Relaxed crystal structures

B9C7N8 (R3m), relaxed in r2SCAN:
{"group": "R3m", "cell": {"a": 5.008, "c": 31.248}, "sites": [["B", "3a", 0, 0, 0], ["C", "9b", 0.4977, 0.5023, 0], ["C", "3a", 0, 0, 0.6667], ["C", "9b", 0.1716, 0.8284, 0], ["B", "3a", 0, 0, 0.1117], ["B", "9b", 0.5, 0.5, 0.1117], ["N", "3a", 0, 0, 0.4451], ["N", "9b", 0.8333, 0.1667, 0.1117], ["B", "3a", 0, 0, 0.5553], ["B", "9b", 0.1667, 0.8333, 0.8887], ["N", "3a", 0, 0, 0.222], ["N", "9b", 0.8333, 0.1667, 0.8887]]}

NaB5C10N5 (Cm), relaxed in r2SCAN:
{"group": "Cm", "cell": {"a": 4.312, "b": 12.44, "c": 7.803, "beta": 100.45}, "sites": [["Na", "2a", 0.0025, 0, 0.0009], ["C", "2a", 0.4299, 0, 0.2865], ["C", "4b", 0.4287, 0.2003, 0.2842], ["C", "4b", 0.4292, 0.3996, 0.2864], ["C", "2a", 0.762, 0, 0.2856], ["C", "4b", 0.762, 0.2003, 0.2837], ["C", "4b", 0.7627, 0.3996, 0.2855], ["N", "2a", 0.2296, 0, 0.6947], ["N", "4b", 0.23, 0.2001, 0.6921], ["N", "4b", 0.2315, 0.4002, 0.697], ["B", "2a", 0.561, 0, 0.6883], ["B", "4b", 0.5622, 0.2003, 0.6907], ["B", "4b", 0.5618, 0.3992, 0.6866]]}

K2C6(CN) (P3m1), relaxed in r2SCAN:
{"group": "P3m1", "cell": {"a": 4.307, "c": 9.468}, "sites": [["C", "6e", 0.3333, 0, 0], ["K", "1b", "1/3", "2/3", 0.2776], ["N", "1a", 0, 0, 0.4232], ["C", "1a", 0, 0, 0.5469], ["K", "1c", "2/3", "1/3", 0.7255]]}

Rb3B3C12N3H2 (P321), relaxed in r2SCAN:
{"group": "P321", "cell": {"a": 4.296, "c": 19.315}, "sites": [["Rb", "1a", 0, 0, 0], ["H", "2d", "1/3", "2/3", 0.0916], ["Rb", "2d", "1/3", "2/3", 0.822], ["C", "6g", 0.3333, 0, 0.3247], ["C", "6g", 0.6667, 0, 0.3247], ["N", "1b", 0, 0, 0.5], ["N", "2d", "1/3", "2/3", 0.4999], ["B", "3f", 0.6667, 0, 0.5]]}

Sr2B3C12PN3 (P321), relaxed in r2SCAN:
{"group": "P321", "cell": {"a": 4.305, "c": 15.292}, "sites": [["P", "1a", 0, 0, 0], ["Sr", "2d", "1/3", "2/3", 0.1036], ["C", "6g", 0.3334, -0.0001, 0.2782], ["C", "6g", 0.6666, -0.0001, 0.2782], ["N", "1b", 0, 0, 0.5], ["N", "2d", "1/3", "2/3", 0.5001], ["B", "3f", 0.6666, 0, 0.5]]}
